Relaxed point defects in SbPO5 (C2/c)

Each is one defect in a periodic cell, named by the atoms that it adds and removes. Nearby atoms may have rearranged, and its site needn't be the most stable one. Unless it was free, the lattice is the bulk crystal's, which may come from another functional.

O in place of one P atom (O51P9Sb10, charge +1), loosely relaxed in r2SCAN+rVV10:
70
Lattice="-6.4719 -4.0296 6.2837 -7.0191 -4.0296 -6.3823 3.0991 -8.0593 -6.3084" pbc="T T T"
Sb -5.454 -8.075 -9.544
O -3.849 -12.086 -9.145
O -6.98 -12.567 -9.001
O -3.591 -8.527 -8.959
O -1.821 -10.302 -8.663
P -6.245 -13.448 -7.997
O -6.224 -8.84 -7.975
P -2.853 -9.395 -7.949
O 0.556 -8.791 -7.848
O -3.856 -10.237 -7.139
O -5.524 -12.557 -6.976
O -2.102 -8.479 -6.986
Sb -6.992 -8.077 -6.394
Sb -3.734 -12.011 -6.292
Sb -0.294 -8.024 -6.318
O -5.147 -7.577 -5.784
O -8.572 -11.723 -5.748
O -10.388 -13.954 -5.584
O -6.825 -9.907 -5.616
O -0.057 -9.841 -5.534
O 1.6 -7.609 -5.476
O -3.393 -5.784 -5.54
P -7.816 -10.769 -4.81
O -7.773 -7.301 -4.834
O -1.088 -7.27 -4.761
P -4.387 -6.695 -4.798
O -4.483 -11.263 -4.737
O -8.842 -9.865 -4.114
O -2.07 -9.857 -4.028
O -5.37 -5.786 -4.026
O -7.055 -11.603 -3.774
O -3.653 -7.576 -3.793
O 1.44 -6.023 -3.768
Sb -8.582 -8.075 -3.29
Sb -5.04 -3.972 -3.293
Sb -5.2 -12.083 -3.168
Sb -1.812 -8.069 -3.186
O -6.742 -8.613 -2.723
O -3.297 -4.465 -2.605
O -11.692 -10.309 -2.471
O -8.341 -6.304 -2.405
O -4.929 -10.303 -2.327
O -1.576 -6.273 -2.345
P -5.96 -9.378 -1.664
O -9.323 -8.838 -1.701
O -6.15 -4.74 -1.707
O -2.582 -8.819 -1.603
P -2.559 -5.372 -1.599
O -10.374 -6.268 -0.958
O -0.211 -2.26 -0.857
O -6.913 -10.226 -0.801
O -5.23 -8.365 -0.786
O -3.605 -6.209 -0.85
O -11.951 -8.55 -0.72
O -1.826 -4.466 -0.627
Sb -10.109 -8.055 -0.157
Sb -3.398 -8.029 -0.073
O -8.292 -7.546 0.506
O -4.934 -3.551 0.508
O -6.531 -5.772 0.751
O -4.776 -10.236 1.071
O -10.937 -7.213 1.388
O -4.211 -7.342 1.508
P -7.523 -6.689 1.507
P -4.163 -2.675 1.516
O -8.517 -5.817 2.299
O -6.759 -7.612 2.456
O -3.414 -3.58 2.488
O -6.437 -4.514 3.68
P -5.684 -5.404 4.67

O in place of one P atom (O51P9Sb10, charge +3), loosely relaxed in r2SCAN+rVV10:
70
Lattice="-6.4719 -4.0296 6.2837 -7.0191 -4.0296 -6.3823 3.0991 -8.0593 -6.3084" pbc="T T T"
O -4.554 -10.511 -10.927
O -3.655 -8.684 -9.094
O -6.993 -12.548 -8.947
O -1.787 -10.311 -8.637
P -6.256 -13.451 -7.959
P -2.903 -9.449 -8.006
O -6.211 -8.843 -7.981
O 0.683 -8.765 -7.785
O -3.878 -10.278 -7.179
O -2.224 -8.418 -7.083
O -5.523 -12.568 -6.934
O 1.445 -8.066 -6.669
Sb -6.969 -8.081 -6.36
Sb -3.726 -12.036 -6.302
Sb -0.51 -7.998 -6.276
O -5.128 -7.569 -5.786
O -10.333 -14.067 -5.659
O -8.593 -11.691 -5.737
O -6.798 -9.916 -5.588
O -0.174 -9.82 -5.595
O -3.361 -5.793 -5.535
O -4.43 -11.185 -4.778
P -7.8 -10.768 -4.785
O -7.738 -7.289 -4.802
P -4.35 -6.709 -4.792
O -1.014 -7.226 -4.639
O 1.351 -5.872 -4.231
O -8.789 -9.865 -4.044
O -2.073 -9.866 -3.984
O -5.309 -5.813 -3.979
O -7.031 -11.646 -3.773
O -3.611 -7.614 -3.809
Sb -8.567 -8.05 -3.254
Sb -4.953 -4.004 -3.276
Sb -11.947 -11.968 -3.196
Sb -5.138 -12.008 -3.242
Sb -1.824 -8.104 -3.107
O -6.887 -4.056 -2.846
O -6.728 -8.5 -2.599
O -3.204 -4.432 -2.579
O -4.983 -10.262 -2.362
O -11.656 -10.204 -2.444
O -8.345 -6.273 -2.389
O -1.572 -6.32 -2.26
O -9.35 -8.821 -1.694
O -6.128 -4.746 -1.724
P -6.004 -9.394 -1.612
P -2.531 -5.37 -1.557
O -2.649 -8.857 -1.538
O -7.033 -10.28 -0.871
O -10.391 -6.264 -0.933
O -3.661 -6.175 -0.865
O -0.201 -2.294 -0.895
O -11.978 -8.54 -0.625
O -5.262 -8.527 -0.582
O -1.81 -4.51 -0.545
Sb -10.105 -8.053 -0.138
Sb -3.43 -7.957 -0.064
O -8.297 -7.53 0.541
O -4.957 -3.576 0.527
O -6.52 -5.773 0.78
O -10.915 -7.204 1.409
P -7.523 -6.678 1.531
P -4.193 -2.692 1.526
O -4.159 -7.321 1.562
O -8.488 -5.784 2.344
O -6.753 -7.603 2.485
O -3.379 -3.565 2.461
O -6.428 -4.45 3.727
P -5.694 -5.35 4.726

O in place of one P atom (O51P9Sb10, charge -1), loosely relaxed in r2SCAN+rVV10:
70
Lattice="-6.4719 -4.0296 6.2837 -7.0191 -4.0296 -6.3823 3.0991 -8.0593 -6.3084" pbc="T T T"
O -4.386 -10.627 -11.162
O -3.951 -11.512 -10.095
O -7.013 -12.568 -8.926
O -3.624 -8.489 -8.868
O -1.857 -10.265 -8.677
O 0.345 -8.898 -8.044
P -6.248 -13.442 -7.946
P -2.851 -9.376 -7.9
O -6.262 -8.801 -7.904
O -3.856 -10.269 -7.141
O -5.505 -12.539 -6.969
O -2.072 -8.535 -6.898
Sb -3.658 -12.076 -6.356
Sb -7.032 -8.044 -6.364
Sb -0.154 -8.077 -6.333
O 1.709 -7.756 -6.241
O -8.551 -11.56 -5.859
O -5.186 -7.579 -5.734
O -0.055 -9.919 -5.517
O -6.781 -9.827 -5.522
O -3.401 -5.842 -5.521
O -9.842 -13.866 -5.35
O -4.426 -11.343 -4.775
P -7.8 -10.729 -4.817
O -1.024 -7.36 -4.754
O -7.801 -7.298 -4.784
P -4.418 -6.704 -4.756
O -8.797 -9.854 -4.04
O -2.054 -9.887 -3.973
O -5.401 -5.804 -3.995
O 1.053 -5.713 -3.991
O -7.069 -11.655 -3.867
O -3.67 -7.601 -3.771
Sb -5.223 -12.108 -3.209
Sb -8.566 -8.063 -3.21
Sb -1.818 -8.074 -3.18
Sb 1.515 -4.077 -3.156
Sb -5.164 -3.98 -3.207
O -6.72 -8.469 -2.565
O -3.342 -4.467 -2.56
O -5.018 -10.276 -2.468
O -11.733 -10.324 -2.428
O -8.343 -6.262 -2.396
O -1.615 -6.268 -2.358
O -9.341 -8.84 -1.652
O -6.025 -4.732 -1.67
P -5.991 -9.44 -1.622
O -2.605 -8.829 -1.581
P -2.612 -5.393 -1.587
O -7.019 -10.316 -0.916
O -10.335 -6.278 -0.874
O -3.646 -6.284 -0.878
O -0.248 -2.229 -0.801
O -11.95 -8.537 -0.703
O -5.205 -8.6 -0.608
O -1.872 -4.54 -0.561
Sb -10.1 -8.088 -0.079
Sb -3.396 -8.061 -0.013
O -8.242 -7.642 0.529
O -4.91 -3.62 0.599
O -6.524 -5.842 0.703
O -10.837 -7.317 1.497
P -7.534 -6.691 1.5
O -4.109 -7.298 1.568
P -4.151 -2.709 1.567
O -8.581 -5.778 2.147
O -6.812 -7.451 2.591
O -3.403 -3.59 2.573
O -6.47 -4.524 3.704
P -5.713 -5.397 4.707

O in place of one P atom (O51P9Sb10, charge -3), loosely relaxed in r2SCAN+rVV10:
70
Lattice="-6.4719 -4.0296 6.2837 -7.0191 -4.0296 -6.3823 3.0991 -8.0593 -6.3084" pbc="T T T"
O -4.028 -11.525 -9.513
O -6.998 -12.611 -9.048
O -3.671 -8.643 -8.959
O -1.714 -10.292 -8.621
P -6.201 -13.4 -8.023
P -2.799 -9.426 -7.993
O -6.237 -8.852 -7.964
O 0.621 -8.766 -7.895
O -2.077 -8.318 -7.196
O -5.476 -12.462 -7.06
O -3.636 -10.222 -6.97
Sb -0.319 -8.068 -6.362
Sb -7.025 -8.031 -6.432
O -8.383 -11.35 -5.956
O -5.187 -7.566 -5.826
O -0.23 -9.967 -5.678
O -3.468 -5.827 -5.563
O -9.726 -13.656 -5.433
O -6.664 -9.698 -5.411
O 1.332 -7.83 -5.286
O 1.614 -6.468 -5.147
O -1.301 -7.351 -4.874
O -7.851 -7.285 -4.859
O -4.464 -11.387 -4.846
P -7.723 -10.639 -4.814
P -4.474 -6.693 -4.792
O -4.444 -3.344 -4.774
O -5.504 -5.842 -4.064
O -2.109 -9.868 -4.029
O -8.782 -9.813 -4.044
O 0.782 -5.878 -4.015
O -7.042 -11.574 -3.811
O -3.747 -7.586 -3.791
Sb 1.529 -4.203 -3.265
Sb -5.186 -12.092 -3.237
Sb -8.528 -8.023 -3.223
Sb -1.858 -8.045 -3.217
Sb -5.381 -4.006 -3.19
O -6.694 -8.548 -2.667
O -3.417 -4.569 -2.636
O -11.701 -10.416 -2.439
O -4.916 -10.285 -2.444
O -8.251 -6.241 -2.401
O -1.59 -6.24 -2.43
P -5.884 -9.378 -1.653
O -2.544 -8.8 -1.654
O -9.284 -8.767 -1.63
P -2.621 -5.4 -1.645
O -5.694 -4.898 -1.443
O -6.853 -10.251 -0.851
O -10.253 -6.231 -0.897
O -11.93 -8.504 -0.835
O -5.121 -8.428 -0.777
O -3.508 -6.322 -0.817
O -0.213 -2.197 -0.837
O -1.841 -4.469 -0.691
Sb -10.142 -8.041 -0.07
Sb -6.704 -4.071 -0.097
Sb -3.242 -8.138 0.053
O -8.302 -7.692 0.638
O -6.639 -5.872 0.763
O -4.936 -3.805 0.823
O -4.248 -7.281 1.524
P -7.59 -6.729 1.584
P -4.203 -2.726 1.584
O -8.631 -5.819 2.267
O -3.352 -3.437 2.644
O -6.833 -7.494 2.652
O -6.416 -4.58 3.593
P -5.653 -5.432 4.617

O in place of one P atom (O51P9Sb10, charge +2, atomic moments summing to 0.9 μB), loosely relaxed in r2SCAN+rVV10:
70
Lattice="-6.4719 -4.0296 6.2837 -7.0191 -4.0296 -6.3823 3.0991 -8.0593 -6.3084" pbc="T T T"
O -4.532 -10.454 -10.907
O -3.795 -12.095 -9.139
O -3.626 -8.653 -9.061
O -6.998 -12.555 -8.953
O -1.773 -10.314 -8.624
P -6.26 -13.453 -7.962
P -2.879 -9.439 -7.992
O -6.212 -8.836 -7.981
O 0.678 -8.789 -7.8
O -3.854 -10.267 -7.157
O -2.187 -8.427 -7.063
O -5.528 -12.567 -6.94
O 1.454 -8.069 -6.667
Sb -6.975 -8.083 -6.371
Sb -3.727 -12.039 -6.308
Sb -0.472 -7.996 -6.263
O -5.132 -7.57 -5.786
O -10.28 -14.003 -5.677
O -8.577 -11.672 -5.746
O -6.786 -9.903 -5.576
O -0.17 -9.827 -5.575
O -3.364 -5.797 -5.532
O -4.434 -11.209 -4.777
P -7.792 -10.764 -4.787
O -7.748 -7.297 -4.812
P -4.36 -6.708 -4.792
O -1.046 -7.238 -4.654
O 1.324 -5.779 -4.217
O -8.783 -9.866 -4.041
O -2.084 -9.875 -3.978
O -5.323 -5.809 -3.99
O -7.027 -11.646 -3.775
O -3.628 -7.612 -3.805
Sb -8.563 -8.054 -3.26
Sb -4.983 -4.003 -3.267
Sb -5.136 -12.017 -3.233
Sb -1.831 -8.102 -3.115
O -6.731 -8.507 -2.61
O -3.231 -4.441 -2.575
O -11.669 -10.262 -2.445
O -4.981 -10.258 -2.373
O -8.352 -6.28 -2.389
O -1.578 -6.31 -2.277
O -9.347 -8.817 -1.691
O -6.125 -4.774 -1.704
P -5.998 -9.39 -1.615
P -2.548 -5.378 -1.558
O -2.649 -8.829 -1.544
O -7.025 -10.281 -0.878
O -10.393 -6.267 -0.931
O -3.658 -6.196 -0.869
O -0.213 -2.295 -0.893
O -11.971 -8.56 -0.649
O -5.266 -8.5 -0.608
O -1.821 -4.514 -0.55
Sb -10.115 -8.058 -0.133
Sb -3.434 -7.978 -0.031
O -8.303 -7.529 0.534
O -4.954 -3.585 0.539
O -6.526 -5.775 0.777
O -10.917 -7.219 1.421
P -7.529 -6.68 1.53
P -4.198 -2.695 1.537
O -4.144 -7.258 1.562
O -8.501 -5.785 2.335
O -6.764 -7.602 2.481
O -3.389 -3.571 2.477
Sb -4.92 -8.002 3.137
O -6.418 -4.476 3.707
P -5.687 -5.383 4.705

O in place of one P atom (O51P9Sb10, charge +4, atomic moments summing to 0.9 μB), loosely relaxed in r2SCAN+rVV10:
70
Lattice="-6.4719 -4.0296 6.2837 -7.0191 -4.0296 -6.3823 3.0991 -8.0593 -6.3084" pbc="T T T"
O -4.614 -10.489 -10.906
O -3.651 -8.669 -9.138
O -6.978 -12.558 -8.972
O -1.821 -10.34 -8.68
P -2.95 -9.467 -8.068
P -6.247 -13.455 -7.978
O -6.202 -8.809 -7.979
O 0.637 -8.73 -7.751
O -3.931 -10.348 -7.298
O -2.3 -8.465 -7.091
O -5.512 -12.574 -6.947
O 1.443 -8.199 -6.746
Sb -6.955 -8.08 -6.356
Sb -3.748 -12.023 -6.275
Sb -0.652 -8.001 -6.228
O -5.117 -7.557 -5.772
O -8.567 -11.697 -5.717
O -10.311 -13.997 -5.588
O -6.775 -9.911 -5.573
O -0.173 -9.8 -5.617
O -3.359 -5.774 -5.514
O -4.42 -11.103 -4.787
P -7.786 -10.763 -4.783
O -7.699 -7.274 -4.791
P -4.34 -6.709 -4.78
O -1.067 -7.21 -4.596
O 1.292 -5.797 -4.173
O -8.786 -9.868 -4.048
O -2.066 -9.849 -3.995
O -5.307 -5.792 -3.965
O -3.616 -7.601 -3.781
O -7.014 -11.625 -3.737
Sb -5.119 -11.991 -3.288
Sb -8.541 -8.065 -3.278
Sb -4.825 -4.008 -3.313
Sb -1.837 -8.109 -3.045
O -6.882 -4.181 -2.801
O -6.718 -8.581 -2.602
O -3.127 -4.418 -2.556
O -11.679 -10.247 -2.446
O -8.313 -6.271 -2.402
O -4.944 -10.331 -2.26
O -1.53 -6.326 -2.22
O -6.085 -4.721 -1.761
O -9.323 -8.832 -1.712
P -5.978 -9.408 -1.577
O -2.66 -8.864 -1.5
P -2.499 -5.391 -1.514
O -10.382 -6.273 -0.97
O -3.647 -6.193 -0.872
O -0.22 -2.266 -0.866
O -6.997 -10.319 -0.814
O -11.973 -8.533 -0.665
O -5.264 -8.516 -0.575
O -1.803 -4.515 -0.501
Sb -10.108 -8.06 -0.177
Sb -3.425 -7.969 -0.001
O -8.311 -7.509 0.515
O -4.969 -3.544 0.494
O -6.531 -5.754 0.77
O -10.907 -7.178 1.368
P -7.542 -6.669 1.515
P -4.197 -2.687 1.523
O -4.182 -7.215 1.554
O -8.517 -5.754 2.315
O -3.362 -3.555 2.43
O -6.792 -7.575 2.484
Sb -4.953 -7.975 3.119
O -6.445 -4.474 3.703
P -5.69 -5.372 4.704

O in place of one P atom (O51P9Sb10, charge -2, atomic moments summing to 0.9 μB), loosely relaxed in r2SCAN+rVV10:
70
Lattice="-6.4719 -4.0296 6.2837 -7.0191 -4.0296 -6.3823 3.0991 -8.0593 -6.3084" pbc="T T T"
O -3.995 -11.524 -9.695
Sb -5.475 -8.181 -9.55
O -6.985 -12.623 -9.05
O -3.617 -8.601 -8.966
O -1.726 -10.3 -8.608
P -6.19 -13.414 -8.018
P -2.797 -9.423 -7.971
O -6.216 -8.851 -7.918
O 0.629 -8.768 -7.869
O -5.466 -12.467 -7.067
O -2.075 -8.377 -7.097
O -3.712 -10.237 -7.038
Sb -7.036 -8.052 -6.401
Sb -0.288 -8.021 -6.35
O -8.49 -11.604 -5.779
O -5.193 -7.651 -5.755
O -9.962 -13.877 -5.601
O -0.123 -9.875 -5.586
O -3.478 -5.86 -5.595
O -6.797 -9.815 -5.515
O 1.446 -7.537 -5.458
O 1.342 -6.16 -5.182
O -7.871 -7.3 -4.856
O -4.457 -11.375 -4.829
P -7.797 -10.715 -4.777
O -1.198 -7.284 -4.833
P -4.464 -6.717 -4.785
O -8.843 -9.838 -4.055
O -5.488 -5.855 -4.065
O -2.098 -9.824 -4.048
O -3.7 -7.571 -3.772
O 0.993 -5.965 -3.783
O -7.041 -11.555 -3.744
Sb -5.174 -12.096 -3.225
Sb -8.556 -8.039 -3.235
Sb -1.824 -8.027 -3.21
Sb -5.366 -4.015 -3.215
O -6.7 -8.58 -2.759
O -3.433 -4.6 -2.636
O -11.672 -10.382 -2.437
O -4.894 -10.291 -2.438
O -8.255 -6.263 -2.402
O -1.573 -6.243 -2.387
P -5.909 -9.382 -1.717
O -9.277 -8.778 -1.629
O -2.514 -8.81 -1.643
P -2.619 -5.393 -1.63
O -5.763 -4.878 -1.475
O -6.898 -10.242 -0.922
O -5.16 -8.396 -0.852
O -10.248 -6.235 -0.884
O -11.914 -8.486 -0.822
O -3.49 -6.306 -0.766
O -0.175 -2.208 -0.813
O -1.849 -4.429 -0.705
Sb -10.117 -8.052 -0.059
Sb -6.71 -4.055 -0.077
Sb -3.32 -8.156 -0.022
O -8.272 -7.687 0.636
O -4.895 -3.689 0.718
O -6.594 -5.855 0.788
O -4.255 -7.409 1.508
O -10.89 -7.344 1.501
P -7.561 -6.725 1.585
P -4.17 -2.671 1.575
O -8.602 -5.825 2.283
O -6.8 -7.517 2.64
O -3.381 -3.448 2.636
O -6.41 -4.581 3.612
P -5.643 -5.414 4.644

Sb in place of one O atom (O49P10Sb11, charge +1), loosely relaxed in r2SCAN+rVV10:
70
Lattice="-6.4719 -4.0296 6.2837 -7.0191 -4.0296 -6.3823 3.0991 -8.0593 -6.3084" pbc="T T T"
P -4.706 -10.998 -11.106
O -3.962 -11.862 -10.083
O -6.996 -12.544 -8.965
O -3.612 -8.576 -8.983
O -1.869 -10.352 -8.681
P -6.283 -13.454 -7.975
P -2.874 -9.427 -7.977
O -6.259 -8.865 -7.948
O 0.474 -8.852 -7.943
O -3.895 -10.295 -7.197
O -2.136 -8.558 -6.956
O -5.541 -12.596 -6.946
Sb -3.738 -12.067 -6.394
Sb -0.296 -8.097 -6.368
Sb -6.973 -8.006 -6.397
O -8.215 -11.68 -5.895
O -5.127 -7.527 -5.851
O 1.568 -7.845 -5.728
O -10.14 -14.207 -5.596
O -0.098 -9.934 -5.588
O -6.686 -9.741 -5.475
O -3.356 -5.807 -5.526
P -7.674 -10.732 -4.864
O -4.437 -11.321 -4.789
O -1.058 -7.364 -4.772
O -7.768 -7.277 -4.802
P -4.368 -6.714 -4.805
O -8.851 -9.856 -4.222
O -2.025 -9.898 -3.958
O 1.288 -6.124 -3.964
O -5.366 -5.882 -3.988
O -3.647 -7.663 -3.852
O -7.032 -11.462 -3.693
Sb 1.412 -4.239 -3.251
Sb -5.204 -12.05 -3.179
Sb -8.474 -8.039 -3.206
Sb -1.826 -8.049 -3.173
Sb -5.186 -4.078 -3.196
O -6.688 -8.559 -2.615
O -3.325 -4.451 -2.618
O -11.694 -10.142 -2.504
O -8.346 -6.244 -2.423
O -4.927 -10.296 -2.316
O -1.645 -6.268 -2.32
O -9.352 -8.813 -1.699
P -5.955 -9.426 -1.571
O -2.588 -8.859 -1.627
P -2.587 -5.298 -1.591
O -5.941 -4.814 -1.561
O -10.404 -6.291 -0.963
O -6.984 -10.318 -0.854
O -0.201 -2.217 -0.871
O -3.59 -6.076 -0.728
O -11.992 -8.494 -0.636
O -5.234 -8.545 -0.579
O -1.798 -4.404 -0.635
Sb -10.135 -8.064 -0.094
Sb -3.218 -8.301 0.077
O -8.3 -7.458 0.402
O -4.937 -3.693 0.664
O -6.475 -5.844 0.913
O -10.871 -7.341 1.514
Sb -4.16 -5.878 1.505
P -7.652 -6.716 1.569
P -4.157 -2.684 1.557
O -8.628 -5.713 2.182
O -3.366 -3.663 2.467
O -7.095 -7.653 2.6
O -6.455 -4.424 3.716
P -5.686 -5.316 4.698

Sb in place of one O atom (O49P10Sb11, charge +3), loosely relaxed in r2SCAN+rVV10:
70
Lattice="-6.4719 -4.0296 6.2837 -7.0191 -4.0296 -6.3823 3.0991 -8.0593 -6.3084" pbc="T T T"
P -4.713 -10.947 -11.099
O -3.974 -11.73 -10.025
O -3.585 -8.582 -9.063
O -7.032 -12.595 -8.996
O -1.837 -10.342 -8.68
P -6.313 -13.466 -7.977
P -2.839 -9.41 -7.996
O -6.25 -8.877 -7.96
O 0.518 -8.826 -7.908
O -3.887 -10.232 -7.208
O -2.131 -8.475 -7.028
O -5.614 -12.564 -6.947
Sb -3.814 -12.025 -6.44
Sb -6.977 -8.064 -6.374
Sb -0.304 -8.039 -6.364
O -5.141 -7.599 -5.801
O -8.489 -11.737 -5.716
O 1.554 -7.826 -5.665
O -10.158 -14.155 -5.617
O -6.8 -9.871 -5.575
O -0.126 -9.877 -5.589
O -3.381 -5.841 -5.528
O -4.455 -11.324 -4.795
P -7.769 -10.761 -4.798
O -7.777 -7.287 -4.808
O -1.093 -7.341 -4.763
P -4.406 -6.717 -4.784
O -8.866 -9.819 -4.148
O 1.264 -5.998 -4.031
O -5.431 -5.853 -4.029
O -2.082 -9.871 -3.945
O -3.685 -7.604 -3.766
O -7.04 -11.514 -3.7
Sb -5.184 -12.085 -3.183
Sb -8.426 -8.017 -3.178
Sb -1.856 -8.034 -3.156
Sb 1.519 -4.238 -3.195
Sb -5.192 -4.073 -3.204
O -6.629 -8.578 -2.674
O -11.697 -10.33 -2.598
O -3.369 -4.561 -2.558
O -8.327 -6.226 -2.398
O -4.879 -10.324 -2.304
O -1.609 -6.296 -2.236
O -9.333 -8.818 -1.706
P -5.912 -9.426 -1.61
O -2.602 -8.804 -1.567
O -5.939 -4.777 -1.554
P -2.576 -5.348 -1.539
O -10.403 -6.327 -0.955
O -0.197 -2.303 -0.926
O -6.948 -10.265 -0.847
O -11.919 -8.624 -0.737
O -5.221 -8.481 -0.624
O -3.551 -6.174 -0.6
O -1.837 -4.422 -0.581
Sb -10.106 -8.095 -0.084
Sb -3.338 -8.281 0.094
O -8.251 -7.519 0.436
O -4.95 -3.647 0.668
O -6.459 -5.789 0.816
O -10.877 -7.353 1.501
P -7.535 -6.722 1.512
Sb -4.176 -5.531 1.474
P -4.18 -2.602 1.567
O -8.508 -5.825 2.271
O -6.768 -7.655 2.447
O -3.382 -3.627 2.447
O -6.392 -4.53 3.628
P -5.677 -5.423 4.647

Sb in place of one O atom (O49P10Sb11, charge +5), loosely relaxed in r2SCAN+rVV10:
70
Lattice="-6.4719 -4.0296 6.2837 -7.0191 -4.0296 -6.3823 3.0991 -8.0593 -6.3084" pbc="T T T"
O -3.666 -8.502 -8.966
O -6.984 -12.457 -8.906
O -1.917 -10.226 -8.695
P -6.285 -13.416 -7.959
P -3.021 -9.44 -7.958
O -6.22 -8.843 -8.036
O 0.466 -8.926 -7.9
O -4.035 -10.37 -7.291
O -5.443 -12.684 -6.95
O -2.328 -8.64 -6.842
O -7.205 -6.195 -6.827
Sb -0.495 -8.147 -6.451
Sb -3.633 -12.074 -6.351
Sb -6.827 -8.203 -6.395
O -8.316 -11.545 -5.882
O 1.401 -7.437 -5.913
O -5.083 -7.549 -5.777
O -10.266 -13.781 -5.654
O -6.569 -9.842 -5.378
O 0.133 -9.844 -5.377
O -3.352 -5.744 -5.395
P -7.632 -10.762 -4.752
O -1.071 -7.368 -4.807
O -4.322 -11.37 -4.718
O -7.693 -7.427 -4.705
P -4.36 -6.688 -4.748
Sb -7.757 -5.427 -4.716
O 1.184 -5.705 -4.099
O -8.694 -9.923 -4.016
O -5.438 -5.763 -4.031
O -1.935 -9.917 -3.925
O -7.012 -11.736 -3.789
O -3.681 -7.557 -3.711
Sb -5.179 -12.152 -3.182
Sb -1.817 -8.062 -3.189
Sb -8.645 -8.221 -3.093
Sb -4.866 -3.979 -3.046
O -8.461 -6.232 -2.644
O -3.075 -4.328 -2.494
O -5.099 -10.297 -2.412
O -6.762 -8.382 -2.351
O -1.505 -6.263 -2.367
O -11.781 -10.318 -2.253
O -6.077 -4.701 -1.778
P -6.149 -9.555 -1.609
O -9.477 -8.893 -1.571
O -2.654 -8.758 -1.596
P -2.417 -5.363 -1.557
O -7.255 -10.446 -1.062
O -10.361 -6.307 -0.971
O -3.548 -6.168 -0.874
O -11.979 -8.474 -0.536
O -1.68 -4.583 -0.465
O -5.362 -9.009 -0.294
Sb -10.108 -8.016 0.011
Sb -3.123 -7.878 0.02
O -4.839 -3.43 0.422
O -8.236 -7.572 0.486
O -6.443 -5.821 0.703
P -4.738 -10.059 0.823
O -4.108 -7.208 1.508
P -7.476 -6.671 1.472
O -10.962 -7.229 1.56
P -4.095 -2.742 1.567
O -8.51 -5.817 2.214
O -3.356 -3.758 2.425
O -6.739 -7.515 2.51
Sb -4.921 -7.971 3.093
O -6.505 -4.516 3.89
P -5.694 -5.334 4.86

Sb in place of one O atom (O49P10Sb11, charge -1), loosely relaxed in r2SCAN+rVV10:
70
Lattice="-6.4719 -4.0296 6.2837 -7.0191 -4.0296 -6.3823 3.0991 -8.0593 -6.3084" pbc="T T T"
P -4.732 -11.062 -11.143
O -3.899 -11.783 -10.097
O -3.646 -8.745 -9.072
O -1.755 -10.3 -8.679
P -6.375 -13.327 -8.121
P -2.84 -9.453 -7.998
O -6.185 -8.943 -7.86
O 0.525 -8.781 -7.933
O -5.898 -12.07 -7.455
O -3.726 -10.296 -7.089
O -2.153 -8.386 -7.133
Sb -4.018 -12.206 -6.471
Sb -0.347 -8.088 -6.387
Sb -6.96 -7.997 -6.403
O -5.093 -7.461 -5.943
O -10.312 -14.284 -5.784
O -8.266 -11.488 -5.827
O -0.322 -9.999 -5.747
O 1.487 -8.034 -5.6
O -3.316 -5.746 -5.544
O -6.643 -9.637 -5.345
P -4.375 -6.638 -4.876
P -7.669 -10.622 -4.765
O -1.19 -7.357 -4.845
O -7.773 -7.175 -4.847
O -4.529 -11.179 -4.728
O -2.204 -9.897 -4.073
O -8.758 -9.714 -4.07
O -5.389 -5.786 -4.135
O 1.225 -6.211 -3.997
O -3.731 -7.589 -3.862
O -7.062 -11.448 -3.635
O -0.739 -3.93 -3.518
Sb -5.176 -11.948 -3.167
Sb -1.927 -8.084 -3.243
Sb -8.447 -7.907 -3.201
Sb 1.379 -4.387 -3.236
Sb -5.1 -4.042 -3.19
O -0.134 -8.86 -2.976
O -3.215 -4.523 -2.682
O -11.663 -9.925 -2.613
O -6.682 -8.465 -2.578
O -1.544 -6.347 -2.363
O -8.294 -6.128 -2.348
O -4.944 -10.204 -2.226
O -9.293 -8.686 -1.661
O -2.567 -8.842 -1.62
P -2.525 -5.393 -1.637
O -5.79 -4.742 -1.61
P -5.971 -9.329 -1.513
O -0.123 -2.219 -0.961
O -10.328 -6.163 -0.891
O -6.973 -10.246 -0.791
O -3.533 -6.208 -0.845
O -11.913 -8.507 -0.565
O -1.76 -4.494 -0.642
O -5.284 -8.414 -0.534
Sb -10.05 -7.956 -0.061
Sb -3.259 -8.229 0.068
O -8.212 -7.424 0.504
O -4.963 -3.893 0.915
O -6.217 -6.237 1.295
O -10.815 -7.236 1.528
P -4.242 -2.703 1.581
Sb -4.288 -5.774 1.676
P -7.55 -6.872 1.782
O -8.421 -5.754 2.349
O -3.338 -3.472 2.591
O -6.436 -4.23 3.864
P -5.642 -5.209 4.71
